Relaxed structures: C2/m Ni3Sn4(001) on P-3m1 Ni2In3(0001)

4 cells of Ni3Sn4(001) on 6 of Ni2In3(0001), with [130] along [11-20]; the film is strained by +4.2% and −2.6% in the plane and +0.2% along its normal. The learned potential PET-MAD placed the film on the substrate, for up to three pairs of terminations. DFT then relaxed up to 6 Å on each side of the interface, with the rest of the substrate held and the rest of the film rigid, and the same atoms of each slab alone.

The strained slab of C2/m Ni3Sn4(001) alone (36 Ni and 48 Sn atoms), relaxed in r2SCAN+rVV10:
84
Lattice="-8.7541 0 0 2.1885 -11.372 0 0 0 26.88" pbc="T T F"
Sn -3.082 -10.881 6.896
Sn -5.818 -8.038 6.896
Sn 0.2 -5.195 6.896
Sn -2.535 -2.352 6.896
Ni -0.527 -11.19 6.974
Ni -3.262 -8.347 6.974
Ni -5.998 -5.504 6.974
Ni 0.02 -2.661 6.974
Sn -0.676 -8.63 7.404
Sn -3.412 -5.787 7.404
Sn -6.148 -2.944 7.404
Sn -0.129 -0.101 7.404
Ni -4.932 -9.892 8.386
Ni 1.087 -7.049 8.386
Ni -1.649 -4.206 8.386
Ni -4.385 -1.363 8.386
Sn -0.398 -11.12 9.418
Sn -3.134 -8.277 9.418
Sn -5.87 -5.434 9.418
Sn 0.149 -2.591 9.418
Sn -6.707 -8.837 9.951
Sn -0.689 -5.994 9.951
Sn -3.425 -3.151 9.951
Sn -6.16 -0.308 9.951
Ni -0.571 -8.585 10.11
Ni -3.307 -5.742 10.11
Ni -6.043 -2.9 10.11
Ni -0.024 -0.057 10.11
Ni 0.454 -10.325 11.759
Sn -2.228 -10.124 11.843
Ni -2.282 -7.482 11.759
Sn -4.964 -7.281 11.843
Ni -5.017 -4.639 11.759
Sn -7.7 -4.438 11.843
Ni -7.753 -1.796 11.759
Sn -1.681 -1.595 11.843
Sn -5.752 -10.65 12.508
Sn 0.266 -7.807 12.508
Sn -2.469 -4.964 12.508
Sn -5.205 -2.121 12.508
Ni -3.973 -9.048 13.441
Ni -6.709 -6.205 13.441
Ni -0.69 -3.362 13.441
Ni -3.426 -0.519 13.441
Sn 0.541 -10.295 14.375
Sn -2.195 -7.452 14.375
Sn -4.93 -4.609 14.375
Sn -7.666 -1.766 14.375
Sn -2.986 -10.823 15.035
Sn -5.722 -7.98 15.035
Sn 0.297 -5.137 15.035
Sn -2.439 -2.294 15.035
Ni -5.666 -10.622 15.122
Ni 0.352 -7.779 15.122
Ni -2.383 -4.936 15.122
Ni -5.119 -2.093 15.122
Ni 1.376 -9.519 16.757
Ni -1.36 -6.676 16.757
Ni -4.095 -3.833 16.757
Ni -6.831 -0.99 16.757
Sn -1.254 -9.271 16.934
Sn -3.989 -6.428 16.934
Sn -6.725 -3.585 16.934
Sn -0.706 -0.742 16.934
Sn -4.82 -9.832 17.462
Sn 1.199 -6.989 17.462
Sn -1.537 -4.146 17.462
Sn -4.272 -1.303 17.462
Ni -0.283 -11.042 18.51
Ni -3.019 -8.199 18.51
Ni -5.754 -5.356 18.51
Ni 0.264 -2.513 18.51
Sn 1.481 -9.476 19.504
Sn -1.255 -6.633 19.504
Sn -3.991 -3.79 19.504
Sn -6.726 -0.947 19.504
Ni -4.697 -9.763 19.907
Ni 1.322 -6.92 19.907
Ni -1.414 -4.077 19.907
Ni -4.149 -1.234 19.907
Sn -2.16 -10.082 19.993
Sn -4.896 -7.239 19.993
Sn -7.631 -4.396 19.993
Sn -1.613 -1.553 19.993
